Relaxed structures from a DFT study of an adlayer of Al(CH3) on Al/Sc-terminated Al3Sc(111)

They can include metastable forms and reference structures, such as a clean host or a free molecule. Learned potentials proposed many of the starting structures, and made any amorphous part.

A slab (Al60C12H36Sc16), relaxed in rev-vdW-DF2 with the first 32 atoms held:
124
Lattice="11.5808 0 0 -5.7904 10.0292 0 0 0 27.5" pbc="T T F"
Sc 0 0 6
Al 2.895 0 6
Sc 5.79 0 6
Al 8.686 0 6
Al -1.448 2.507 6
Al 1.448 2.507 6
Al 4.343 2.507 6
Al 7.238 2.507 6
Sc -2.895 5.015 6
Al 0 5.015 6
Sc 2.895 5.015 6
Al 5.79 5.015 6
Al -4.343 7.522 6
Al -1.448 7.522 6
Al 1.448 7.522 6
Al 4.343 7.522 6
Al 1.448 0.836 8.364
Al 4.343 0.836 8.364
Al 7.238 0.836 8.364
Al 10.133 0.836 8.364
Sc 0 3.343 8.364
Al 2.895 3.343 8.364
Sc 5.79 3.343 8.364
Al 8.686 3.343 8.364
Al -1.448 5.85 8.364
Al 1.448 5.85 8.364
Al 4.343 5.85 8.364
Al 7.238 5.85 8.364
Sc -2.895 8.358 8.364
Al 0 8.358 8.364
Sc 2.895 8.358 8.364
Al 5.79 8.358 8.364
Al -0.008 1.672 10.732
Al 5.782 1.733 10.749
Sc 5.762 6.707 10.721
Al -4.363 9.18 10.714
Al -1.467 9.212 10.716
Al 1.441 9.219 10.725
Al 4.305 9.195 10.734
Sc 2.89 1.701 10.768
Sc 8.667 1.689 10.775
Al -1.462 4.194 10.778
Al 1.446 4.176 10.756
Al 4.338 4.199 10.762
Al 7.255 4.205 10.753
Al -2.902 6.688 10.755
Sc 0.003 6.711 10.752
Al 2.883 6.697 10.766
Sc 5.742 0.047 13.038
Al 5.844 4.989 13.011
Al -0.022 5.098 13.02
Al -2.971 9.954 12.994
Al 7.212 7.537 13.138
Al 2.85 9.962 13.128
Sc 5.742 9.981 13.087
Al 1.416 2.382 13.237
Al 10.15 2.468 13.152
Sc 2.848 4.995 13.192
Al 1.429 7.543 13.227
Al -1.453 7.613 13.155
Al 7.236 2.553 13.309
Sc -2.846 5.037 13.276
Al 4.335 7.481 13.254
Al 4.279 2.492 13.361
Al -0.011 3.731 15.214
Al 4.026 0.517 15.271
Al 4.609 5.221 15.301
H 7.898 5.383 15.417
Al -1.03 6.143 15.398
Al 6.63 1.175 15.54
Al 2.707 3.266 15.549
Al 0.372 8.553 15.548
Al 5.28 8.527 15.592
Al 8.942 2.575 15.748
H -3.424 7.104 15.669
Al 2.763 7.164 15.728
Al -0.253 1.163 15.816
C -2.971 6.122 15.853
Al 2.977 9.813 16.476
H -3.905 9.984 16.484
H 6.49 4.097 16.555
H -2.784 8.635 16.568
C -2.859 9.72 16.677
C 5.804 4.908 16.827
H -3.046 5.918 16.931
C -0.164 5.052 16.973
H 6.407 5.789 17.043
H 0.91 5.191 17.124
C 5.801 1.576 17.35
H -0.471 4.096 17.427
H 7.018 7.743 17.432
C 5.973 8.072 17.429
H 4.773 1.25 17.543
C 2.801 3.045 17.539
C -0.294 8.224 17.463
H 5.847 2.637 17.596
C 8.75 3.261 17.634
H -0.669 5.778 17.635
H -1.267 7.729 17.601
H 5.271 4.638 17.747
C 2.853 6.522 17.659
H -2.616 9.971 17.718
C 0.082 1.37 17.814
H 8.752 4.346 17.777
H 3.34 5.554 17.811
H 2.642 2.01 17.854
H 3.782 3.363 17.908
H 5.366 7.305 17.918
H -0.393 9.215 17.923
H 2.041 3.664 18.034
H 0.462 7.668 18.027
H 5.916 8.979 18.043
H 6.44 1.035 18.064
H 0.214 2.412 18.13
H 7.822 2.879 18.077
H 1.872 6.472 18.147
H 0.965 0.816 18.152
H 9.578 2.842 18.223
H 3.433 7.272 18.209
H 10.793 0.973 18.352
C 2.851 9.793 18.481
H 1.959 9.229 18.796
H 8.565 0.776 18.904
H 3.724 9.303 18.937

A slab (Al60C12H36Sc16), relaxed in rev-vdW-DF2 with the first 32 atoms held:
124
Lattice="11.5808 0 0 -5.7904 10.0292 0 0 0 27.5" pbc="T T F"
Sc 0 0 6
Al 2.895 0 6
Sc 5.79 0 6
Al 8.686 0 6
Al -1.448 2.507 6
Al 1.448 2.507 6
Al 4.343 2.507 6
Al 7.238 2.507 6
Sc -2.895 5.015 6
Al 0 5.015 6
Sc 2.895 5.015 6
Al 5.79 5.015 6
Al -4.343 7.522 6
Al -1.448 7.522 6
Al 1.448 7.522 6
Al 4.343 7.522 6
Al 1.448 0.836 8.364
Al 4.343 0.836 8.364
Al 7.238 0.836 8.364
Al 10.133 0.836 8.364
Sc 0 3.343 8.364
Al 2.895 3.343 8.364
Sc 5.79 3.343 8.364
Al 8.686 3.343 8.364
Al -1.448 5.85 8.364
Al 1.448 5.85 8.364
Al 4.343 5.85 8.364
Al 7.238 5.85 8.364
Sc -2.895 8.358 8.364
Al 0 8.358 8.364
Sc 2.895 8.358 8.364
Al 5.79 8.358 8.364
Al -0.008 1.686 10.735
Al 5.783 1.686 10.735
Al -1.448 4.183 10.729
Al 1.434 4.176 10.734
Al 4.343 4.183 10.729
Al 7.225 4.176 10.734
Al -2.903 6.7 10.735
Al 2.887 6.7 10.735
Al -4.343 9.197 10.729
Al -1.461 9.191 10.734
Al 1.448 9.197 10.729
Al 4.33 9.191 10.734
Sc 2.884 1.68 10.779
Sc 8.674 1.68 10.779
Sc -0.011 6.694 10.779
Sc 5.779 6.694 10.779
Sc 5.776 0.01 13.08
Sc 11.566 0.01 13.08
Al 1.382 2.509 13.146
Al 7.172 2.51 13.146
Sc 2.881 5.025 13.08
Sc 8.671 5.025 13.08
Al -1.513 7.524 13.146
Al 4.277 7.524 13.146
Al -1.456 2.559 13.153
Al 4.335 2.559 13.153
Al 0.021 4.99 13.158
Al 5.811 4.99 13.158
Al -4.351 7.573 13.153
Al 1.44 7.573 13.153
Al -2.874 10.005 13.158
Al 2.916 10.005 13.158
Al 1.559 0.579 15.371
Al 7.349 0.579 15.371
Al 4.533 1.109 15.383
Al 10.324 1.109 15.383
Al 2.559 3.385 15.372
Al 8.349 3.385 15.372
Al -1.337 5.594 15.371
Al 4.454 5.594 15.371
Al 1.638 6.124 15.383
Al 7.428 6.124 15.383
Al -0.336 8.4 15.372
Al 5.454 8.4 15.372
C 1.889 0.092 17.28
C 7.679 0.092 17.279
C 4.787 1.645 17.29
C 10.577 1.645 17.291
C 1.992 3.377 17.289
C 7.783 3.377 17.289
C -1.006 5.107 17.279
C 4.784 5.107 17.28
C 1.892 6.659 17.291
C 7.682 6.66 17.29
C -0.903 8.391 17.289
C 4.888 8.391 17.289
H -0.081 2.219 17.403
H 5.709 2.22 17.402
H 1.036 3.891 17.404
H 6.826 3.891 17.404
H -0.971 4.021 17.391
H 4.82 4.021 17.392
H -2.976 7.234 17.402
H 2.814 7.234 17.403
H -1.859 8.905 17.404
H 3.931 8.905 17.404
H -3.866 9.036 17.392
H 1.924 9.036 17.391
H 2.818 0.503 17.678
H 8.609 0.503 17.677
H 3.965 2.245 17.686
H 9.756 2.245 17.686
H 1.887 2.372 17.702
H 7.677 2.372 17.702
H -0.077 5.518 17.678
H 5.714 5.518 17.678
H 1.07 7.259 17.686
H 6.861 7.259 17.686
H -1.009 7.386 17.702
H 4.782 7.386 17.702
H 1.074 0.465 17.909
H 6.865 0.465 17.909
H 4.872 0.754 17.922
H 10.663 0.754 17.922
H 2.728 3.905 17.904
H 8.519 3.905 17.904
H -1.821 5.479 17.909
H 3.97 5.48 17.909
H 1.977 5.769 17.922
H 7.768 5.769 17.922
H -0.167 8.92 17.904
H 5.623 8.92 17.903

A slab (Al60C12H36Sc16), relaxed in rev-vdW-DF2 with the first 32 atoms held:
124
Lattice="11.5808 0 0 -5.7904 10.0292 0 0 0 27.5" pbc="T T F"
Sc 0 0 6
Al 2.895 0 6
Sc 5.79 0 6
Al 8.686 0 6
Al -1.448 2.507 6
Al 1.448 2.507 6
Al 4.343 2.507 6
Al 7.238 2.507 6
Sc -2.895 5.015 6
Al 0 5.015 6
Sc 2.895 5.015 6
Al 5.79 5.015 6
Al -4.343 7.522 6
Al -1.448 7.522 6
Al 1.448 7.522 6
Al 4.343 7.522 6
Al 1.448 0.836 8.364
Al 4.343 0.836 8.364
Al 7.238 0.836 8.364
Al 10.133 0.836 8.364
Sc 0 3.343 8.364
Al 2.895 3.343 8.364
Sc 5.79 3.343 8.364
Al 8.686 3.343 8.364
Al -1.448 5.85 8.364
Al 1.448 5.85 8.364
Al 4.343 5.85 8.364
Al 7.238 5.85 8.364
Sc -2.895 8.358 8.364
Al 0 8.358 8.364
Sc 2.895 8.358 8.364
Al 5.79 8.358 8.364
Al 0.001 1.668 10.72
Sc 2.927 1.698 10.698
Al -2.909 6.697 10.73
Al 2.893 6.684 10.75
Sc 5.79 6.654 10.711
Al -4.364 9.195 10.684
Al -1.459 9.21 10.713
Al 4.319 9.186 10.734
Al 5.812 1.684 10.753
Sc 8.708 1.674 10.816
Al -1.415 4.176 10.751
Al 1.47 4.184 10.767
Al 4.36 4.174 10.768
Al 7.253 4.169 10.756
Sc 0.022 6.681 10.836
Al 1.441 9.195 10.757
Al 4.439 7.503 12.95
Al 2.772 0.03 12.959
Al 1.395 2.469 13.014
Al -1.556 7.609 12.998
Al 7.163 2.564 13.134
Sc -2.836 5.059 13.099
Al -4.343 7.542 13.107
Sc 5.72 10.01 13.097
Sc 5.645 0.028 13.158
Sc 2.917 5.057 13.187
Al 2.791 10.018 13.246
Al -1.412 2.5 13.336
Al 4.301 2.536 13.291
Al 0.048 4.996 13.339
Al 5.838 5.044 13.319
Al 1.32 7.595 13.434
Al 3.507 8.155 15.218
Al 2.32 3.398 15.294
Al -1.289 6.372 15.269
Al -2.005 8.984 15.274
H -4.425 10 15.521
Al -2.091 3.748 15.605
Al 7.343 5.286 15.623
Al 1.489 5.988 15.616
Al 9.548 1.041 15.706
Al 4.954 1.368 15.747
H -4.415 8.232 15.7
Al 1.308 9.759 15.717
Al 4.884 4.123 15.785
C -3.876 9.153 15.967
H 0.495 2.153 16.493
Al 7.251 2.549 16.549
H 5 6.665 16.571
C 1.534 2.37 16.764
C 4.608 7.669 16.77
H 5.458 8.351 16.843
H 2.044 1.415 16.89
C -1.524 7.594 16.937
H -3.93 9.257 17.064
H -1.232 8.637 17.173
C -1.292 4.152 17.422
H -0.714 7.058 17.449
H 11.395 0.254 17.456
C 10.39 0.689 17.493
H -0.279 3.763 17.536
C 7.277 5.989 17.515
H -2.462 7.403 17.462
C 4.307 0.945 17.646
C 1.561 5.965 17.622
H 7.189 7.078 17.591
H 1.55 2.884 17.735
C 4.362 4.333 17.728
H -1.281 5.203 17.733
H 4.089 7.662 17.736
C 1.417 9.214 17.665
H 3.463 0.259 17.791
H 2.259 8.542 17.86
H 3.389 3.893 17.972
H 1.444 4.936 17.98
H 8.19 5.66 18.032
H 2.544 6.317 17.954
H 9.739 0.008 18.057
H 10.456 1.633 18.05
H 4.023 1.895 18.112
H -1.941 3.632 18.141
H 4.346 5.378 18.053
H 6.431 5.56 18.062
H 0.813 6.578 18.136
H 0.517 8.741 18.071
H 7.386 0.103 18.24
H 5.163 0.548 18.207
H 5.122 3.804 18.319
C 7.349 2.571 18.556
H 8.237 2.026 18.914
H 7.424 3.605 18.927
H 6.467 2.113 19.025

A slab (Al60C12H36Sc16), relaxed in rev-vdW-DF2 with the first 32 atoms held:
124
Lattice="11.5808 0 0 -5.7904 10.0292 0 0 0 27.5" pbc="T T F"
Sc 0 0 6
Al 2.895 0 6
Sc 5.79 0 6
Al 8.686 0 6
Al -1.448 2.507 6
Al 1.448 2.507 6
Al 4.343 2.507 6
Al 7.238 2.507 6
Sc -2.895 5.015 6
Al 0 5.015 6
Sc 2.895 5.015 6
Al 5.79 5.015 6
Al -4.343 7.522 6
Al -1.448 7.522 6
Al 1.448 7.522 6
Al 4.343 7.522 6
Al 1.448 0.836 8.364
Al 4.343 0.836 8.364
Al 7.238 0.836 8.364
Al 10.133 0.836 8.364
Sc 0 3.343 8.364
Al 2.895 3.343 8.364
Sc 5.79 3.343 8.364
Al 8.686 3.343 8.364
Al -1.448 5.85 8.364
Al 1.448 5.85 8.364
Al 4.343 5.85 8.364
Al 7.238 5.85 8.364
Sc -2.895 8.358 8.364
Al 0 8.358 8.364
Sc 2.895 8.358 8.364
Al 5.79 8.358 8.364
Al 7.24 4.17 10.745
Al -2.902 6.713 10.735
Sc 5.784 6.686 10.712
Al -4.344 9.215 10.682
Al -1.47 9.206 10.715
Al 1.472 9.198 10.727
Al 4.334 9.196 10.695
Al -0.007 1.713 10.753
Sc 2.892 1.699 10.825
Al 5.795 1.72 10.774
Sc 8.689 1.677 10.793
Al -1.454 4.207 10.758
Al 1.444 4.203 10.755
Al 4.347 4.178 10.752
Sc 0.009 6.707 10.759
Al 2.898 6.708 10.755
Al -4.321 7.595 13.004
Sc -0.003 10.014 13.033
Sc 5.766 10.026 13.021
Sc 2.903 4.987 13.138
Al 5.817 5.043 13.088
Sc 8.633 5.056 13.123
Al -1.454 7.495 13.129
Al 4.311 7.549 13.075
Al -2.936 9.97 13.126
Al 2.905 9.954 13.131
Al 10.093 2.484 13.239
Al -0.027 4.982 13.176
Al 1.465 7.444 13.239
Al 1.412 2.462 13.27
Al 7.278 2.514 13.306
Al 4.301 2.491 13.352
Al 4.532 4.706 15.326
Al 5.775 1.409 15.409
Al 7.133 6.315 15.441
Al -1.362 8.931 15.369
Al 1.296 8.953 15.402
Al 9.118 3.571 15.547
Al -1.85 6.167 15.53
H 6.112 8.729 15.545
Al -0.141 2.036 15.552
Al 2.114 3.51 15.645
H 4.805 7.55 15.674
Al 2.096 6.222 15.814
C 5.841 7.753 15.98
H -3.738 9.215 16.24
H 8.707 0.712 16.343
H 2.86 0.753 16.257
H 3.668 9.142 16.257
C -2.796 9.716 16.481
C 2.748 9.673 16.53
Al -0.061 4.594 16.774
Al -0.036 7.313 17.032
H 6.455 4.253 17.113
C 5.444 4.675 17.093
H 5.856 7.876 17.076
H 10.769 0.108 17.225
C -0.079 0.916 17.206
C -3.351 6.513 17.27
H 0.915 0.493 17.376
C 5.76 1.332 17.409
C 8.62 3.065 17.424
H 3.615 2.372 17.538
H 7.626 2.621 17.501
C 2.668 2.915 17.499
H 5.438 5.668 17.556
C 2.97 6.655 17.622
H 3.925 7.189 17.579
H -3.339 7.565 17.573
H 2.581 9.525 17.608
H -2.617 9.609 17.563
H 4.901 0.72 17.711
H 6.664 0.802 17.735
H 4.823 4.04 17.736
H 7.351 6.048 17.748
H 9.329 2.337 17.838
H -2.51 6.005 17.763
H 1.893 2.267 17.923
H -0.306 1.589 18.047
H 5.709 2.275 17.962
H 2.744 3.798 18.148
H 8.644 3.951 18.074
H 3.117 5.722 18.186
H 2.297 7.281 18.228
C -0.126 4.362 18.762
C -0.249 7.772 18.949
H -0.189 3.304 19.056
H 0.102 8.802 19.121
H 0.786 4.776 19.22
H -0.986 4.88 19.213
H -1.311 7.729 19.241
H 0.31 7.1 19.614

A slab (Al61C13H39Sc16), relaxed in rev-vdW-DF2 with the first 32 atoms held:
129
Lattice="11.5808 0 0 -5.7904 10.0292 0 0 0 27.5" pbc="T T F"
Sc 0 0 6
Al 2.895 0 6
Sc 5.79 0 6
Al 8.686 0 6
Al -1.448 2.507 6
Al 1.448 2.507 6
Al 4.343 2.507 6
Al 7.238 2.507 6
Sc -2.895 5.015 6
Al 0 5.015 6
Sc 2.895 5.015 6
Al 5.79 5.015 6
Al -4.343 7.522 6
Al -1.448 7.522 6
Al 1.448 7.522 6
Al 4.343 7.522 6
Al 1.448 0.836 8.364
Al 4.343 0.836 8.364
Al 7.238 0.836 8.364
Al 10.133 0.836 8.364
Sc 0 3.343 8.364
Al 2.895 3.343 8.364
Sc 5.79 3.343 8.364
Al 8.686 3.343 8.364
Al -1.448 5.85 8.364
Al 1.448 5.85 8.364
Al 4.343 5.85 8.364
Al 7.238 5.85 8.364
Sc -2.895 8.358 8.364
Al 0 8.358 8.364
Sc 2.895 8.358 8.364
Al 5.79 8.358 8.364
Al 5.771 1.689 10.748
Al -1.427 4.162 10.699
Al 4.322 4.179 10.738
Al 7.213 4.173 10.708
Al -2.889 6.704 10.712
Sc -0.012 6.678 10.706
Al -4.36 9.19 10.721
Al -1.467 9.187 10.75
Al 1.442 9.195 10.733
Al 4.318 9.18 10.722
Sc 2.861 1.649 10.821
Al -0.017 1.684 10.752
Sc 8.677 1.681 10.769
Al 1.439 4.177 10.751
Al 2.884 6.702 10.774
Sc 5.789 6.696 10.807
Sc -2.876 5.005 12.951
Sc 5.753 0.013 13.101
Al 4.26 2.482 13.14
Al -0.007 5.019 13.136
Al 1.411 7.551 13.071
Al 2.841 9.998 13.112
Sc 5.763 10.006 13.066
Al -1.449 2.533 13.234
Al 7.209 2.56 13.152
Sc 2.901 5.01 13.163
Al 5.826 5.027 13.228
Al -4.291 7.484 13.16
Al -1.394 7.504 13.159
Al 4.324 7.501 13.183
Al 1.402 2.539 13.257
Al -2.921 9.936 13.299
Al 7.129 0.729 15.328
Al 5.549 3.294 15.336
Al -1.555 5.702 15.291
Al 1.607 6.04 15.342
Al 4.347 9.251 15.251
Al 7.393 5.809 15.419
Al 0.44 1.356 15.455
Al 4.429 5.924 15.497
Al -4.478 8.711 15.528
Al 4.191 0.684 15.563
Al 2.71 3.264 15.578
H 9.363 1.687 16.156
H 8.112 2.913 16.213
Al -1.805 8.209 16.301
C 8.318 1.863 16.449
H 0.04 4.165 16.579
H -1.645 3.66 16.706
C -0.977 4.525 16.766
H 2.314 8.972 16.802
H 0.588 7.714 17.001
C 3.397 9.079 16.967
C 1.173 6.788 17.127
C 5.675 2.891 17.305
C 0.106 1.544 17.413
H 5.955 1.84 17.445
C 7.697 5.425 17.384
H 8.227 1.719 17.535
H 8.083 4.408 17.506
C 4.548 6.063 17.493
H 3.717 8.203 17.533
C -4.76 8.673 17.536
C 2.418 3.543 17.552
H 3.546 9.96 17.597
H 10.949 0.804 17.736
H -0.249 2.528 17.72
H 0.587 6.079 17.718
H 2.047 7.058 17.721
H 4.693 3.037 17.765
H 6.417 3.488 17.842
H 1.401 3.841 17.824
H -1.025 4.912 17.794
H -3.103 6.089 17.76
H 5.216 6.873 17.797
H 5.798 8.912 17.847
H 3.093 4.306 17.945
H 4.95 5.13 17.896
H 7.077 7.685 17.929
H 1.036 1.333 17.95
H 6.823 5.554 18.027
H 3.572 6.223 17.959
H -4.097 9.411 18.003
H 2.63 2.601 18.07
H -1.358 6.851 18.178
Al -1.193 9.941 18.372
C -1.648 7.855 18.515
H 1.459 9.545 18.605
H -2.655 7.798 18.948
C 6.434 0.032 19.123
H 6.751 1.067 19.32
H -0.93 8.004 19.345
H 2.272 0.759 19.474
C 3.348 0.718 19.679
H 3.683 1.737 19.931
H 0.544 9.576 20.114
H 3.476 0.108 20.593

A slab (Al61C13H39Sc16), relaxed in rev-vdW-DF2 with the first 32 atoms held:
129
Lattice="11.5808 0 0 -5.7904 10.0292 0 0 0 27.5" pbc="T T F"
Sc 0 0 6
Al 2.895 0 6
Sc 5.79 0 6
Al 8.686 0 6
Al -1.448 2.507 6
Al 1.448 2.507 6
Al 4.343 2.507 6
Al 7.238 2.507 6
Sc -2.895 5.015 6
Al 0 5.015 6
Sc 2.895 5.015 6
Al 5.79 5.015 6
Al -4.343 7.522 6
Al -1.448 7.522 6
Al 1.448 7.522 6
Al 4.343 7.522 6
Al 1.448 0.836 8.364
Al 4.343 0.836 8.364
Al 7.238 0.836 8.364
Al 10.133 0.836 8.364
Sc 0 3.343 8.364
Al 2.895 3.343 8.364
Sc 5.79 3.343 8.364
Al 8.686 3.343 8.364
Al -1.448 5.85 8.364
Al 1.448 5.85 8.364
Al 4.343 5.85 8.364
Al 7.238 5.85 8.364
Sc -2.895 8.358 8.364
Al 0 8.358 8.364
Sc 2.895 8.358 8.364
Al 5.79 8.358 8.364
Al 0 1.709 10.718
Sc 2.904 1.701 10.73
Al 2.874 6.656 10.741
Sc 5.775 6.68 10.7
Al -4.335 9.19 10.661
Al -1.423 9.216 10.729
Al 1.455 9.203 10.748
Al 4.334 9.194 10.664
Al 5.81 1.701 10.765
Sc 8.702 1.703 10.77
Al -1.46 4.213 10.792
Al 1.451 4.184 10.761
Al 4.345 4.183 10.78
Al 7.269 4.215 10.765
Al -2.901 6.701 10.799
Sc -0.004 6.691 10.829
Al -2.942 10.025 12.927
Al 4.283 7.492 12.987
Al 7.17 7.59 13.041
Al 2.959 9.898 13.039
Sc 5.755 10.013 12.952
Al 7.161 2.646 13.122
Al -1.465 7.564 13.122
Sc 5.89 0.059 13.172
Al 1.41 2.4 13.193
Al 4.302 2.492 13.243
Al -0.017 4.927 13.246
Sc 2.837 4.939 13.21
Al 5.74 5.084 13.227
Al 10.084 2.457 13.392
Sc -2.908 5.073 13.368
Al 1.482 7.473 13.355
Al -1.71 9.279 15.111
Al 7.991 1.132 15.181
Al 5.408 8.582 15.25
Al 7.281 6.438 15.369
Al -0.016 1.243 15.54
Al 5.396 1.802 15.623
Al 1.924 3.344 15.63
Al 4.505 4.494 15.577
Al 1.254 5.91 15.69
Al 0.67 8.611 15.718
Al -0.896 3.893 15.762
Al -1.476 6.592 15.799
H -4.042 9.557 15.839
Al 7.267 3.799 15.881
H 2.976 8.574 15.861
H 3.64 6.951 16.086
H 2.715 0.942 16.223
C 3.834 8.015 16.264
C -3.102 9.879 16.295
C 6.614 7.526 16.958
C 8.572 1.095 17.067
H 6.422 8.603 17.083
H 9.367 1.823 17.223
H 3.889 8.179 17.35
H -3.054 9.591 17.349
H 8.928 0.108 17.36
C -0.067 0.712 17.526
C 4.609 5.002 17.519
H 5.832 7.012 17.514
H -4.027 7.438 17.515
C 4.979 1.494 17.568
C 2.06 2.862 17.594
H 7.744 1.368 17.722
C 1.561 6.01 17.688
C 0.867 8.883 17.692
H 5.032 9.913 17.72
H 4.583 0.506 17.818
H 2.308 1.827 17.818
C -1.118 4.024 17.759
H 5.598 5.349 17.804
H 3.878 5.758 17.802
C -1.896 6.967 17.757
H 0.929 0.414 17.865
H 4.258 2.237 17.908
C 7.406 3.891 17.898
H 2.346 6.732 17.916
H -2.075 8.033 17.944
H 0.768 9.934 17.935
H 1.074 3.057 18.023
H 2.775 3.501 18.113
H 4.437 4.111 18.132
H -0.197 4.473 18.142
H -1.941 4.652 18.079
H 1.837 5.054 18.128
H 1.832 8.54 18.072
H -0.382 1.53 18.178
H 5.888 1.651 18.159
H -1.244 3.052 18.249
H -2.74 6.393 18.156
H 0.656 6.359 18.186
H 0.077 8.349 18.228
H 8.218 3.296 18.315
H 6.468 3.517 18.316
H 7.53 4.923 18.262
H -1.03 6.669 18.357

A slab (Al61C13H39Sc16), relaxed in rev-vdW-DF2 with the first 32 atoms held:
129
Lattice="11.5808 0 0 -5.7904 10.0292 0 0 0 27.5" pbc="T T F"
Sc 0 0 6
Al 2.895 0 6
Sc 5.79 0 6
Al 8.686 0 6
Al -1.448 2.507 6
Al 1.448 2.507 6
Al 4.343 2.507 6
Al 7.238 2.507 6
Sc -2.895 5.015 6
Al 0 5.015 6
Sc 2.895 5.015 6
Al 5.79 5.015 6
Al -4.343 7.522 6
Al -1.448 7.522 6
Al 1.448 7.522 6
Al 4.343 7.522 6
Al 1.448 0.836 8.364
Al 4.343 0.836 8.364
Al 7.238 0.836 8.364
Al 10.133 0.836 8.364
Sc 0 3.343 8.364
Al 2.895 3.343 8.364
Sc 5.79 3.343 8.364
Al 8.686 3.343 8.364
Al -1.448 5.85 8.364
Al 1.448 5.85 8.364
Al 4.343 5.85 8.364
Al 7.238 5.85 8.364
Sc -2.895 8.358 8.364
Al 0 8.358 8.364
Sc 2.895 8.358 8.364
Al 5.79 8.358 8.364
Al -0.003 1.668 10.743
Sc 2.911 1.697 10.713
Al -1.456 4.183 10.695
Al 1.45 4.193 10.677
Al 4.366 4.197 10.719
Al 7.212 4.172 10.719
Al -2.9 6.716 10.733
Al 2.886 6.725 10.742
Al -4.365 9.206 10.698
Al -1.415 9.206 10.738
Al 5.808 1.673 10.761
Sc 8.711 1.686 10.792
Sc -0.015 6.696 10.788
Sc 5.806 6.693 10.795
Al 1.445 9.2 10.769
Al 4.354 9.187 10.774
Al -2.905 9.877 12.896
Al 1.39 2.543 13.027
Al -0.038 4.959 13.049
Sc 2.872 5.024 12.988
Sc 8.663 4.975 13.002
Al 7.157 2.549 13.121
Al 2.857 9.978 13.116
Sc 5.725 -0.001 13.217
Al 4.267 2.564 13.238
Al 1.468 7.509 13.205
Al 4.332 7.5 13.178
Sc -5.754 10.005 13.219
Al 5.773 4.98 13.271
Al 7.253 7.466 13.295
Al 10.103 2.511 13.374
Al -1.442 7.459 13.412
Al 2.297 0.782 15.223
Al 7.334 0.733 15.3
Al 2.479 3.359 15.315
Al 1.154 5.67 15.286
Al -1.406 4.581 15.377
Al 4.242 9.459 15.357
Al 7.704 5.762 15.463
Al -0.022 1.947 15.645
Al 4.761 1.517 15.726
Al -4.682 8.562 15.819
Al -1.766 8.934 15.762
H 3.885 6.792 15.889
H 4.992 5.451 16.098
H 7.608 2.981 16.365
H 9.13 2.095 16.484
C 8.043 2.007 16.612
C 4.301 6.104 16.645
H 0.838 7.54 16.574
H 5.469 3.669 16.905
C 1.203 6.659 17.138
H 2.189 9.226 17.052
C 3.289 9.245 17.094
H -1.517 7.152 17.164
C 5.09 2.726 17.321
C -1.229 4.533 17.401
Al 2.755 5.121 17.361
C 7.411 5.405 17.422
H 4.866 6.687 17.381
C -0.111 1.732 17.645
H 7.684 4.367 17.64
H 3.6 8.3 17.553
H 7.836 1.765 17.662
H -0.214 4.285 17.725
C -1.68 8.073 17.742
H 9.363 0.035 17.765
H 4.144 2.929 17.842
H -1.907 3.771 17.799
H 6.39 5.562 17.775
H 0.406 6.326 17.808
H 1.993 7.118 17.757
C 6.506 8.512 17.801
H 0.222 0.733 17.932
H -1.517 5.481 17.867
H 8.08 6.035 18.02
H -1.097 1.905 18.093
H 5.83 2.408 18.069
H 0.59 2.454 18.085
H 5.488 8.787 18.093
Al 4.63 0.091 18.18
H 6.72 7.531 18.237
H -2.691 8.007 18.159
H -4.396 9.239 18.269
H -0.943 7.961 18.56
H 2.338 1.293 18.742
H 1.271 9.251 18.878
C 2.441 4.633 19.245
C 0.516 9.968 19.223
C 3.169 0.819 19.28
H 6.816 0.895 19.414
H 1.53 4.043 19.422
H 3.287 4.071 19.668
H 2.346 5.568 19.825
H 2.743 0.033 19.927
H 3.605 1.58 19.949
H 0.163 9.61 20.21
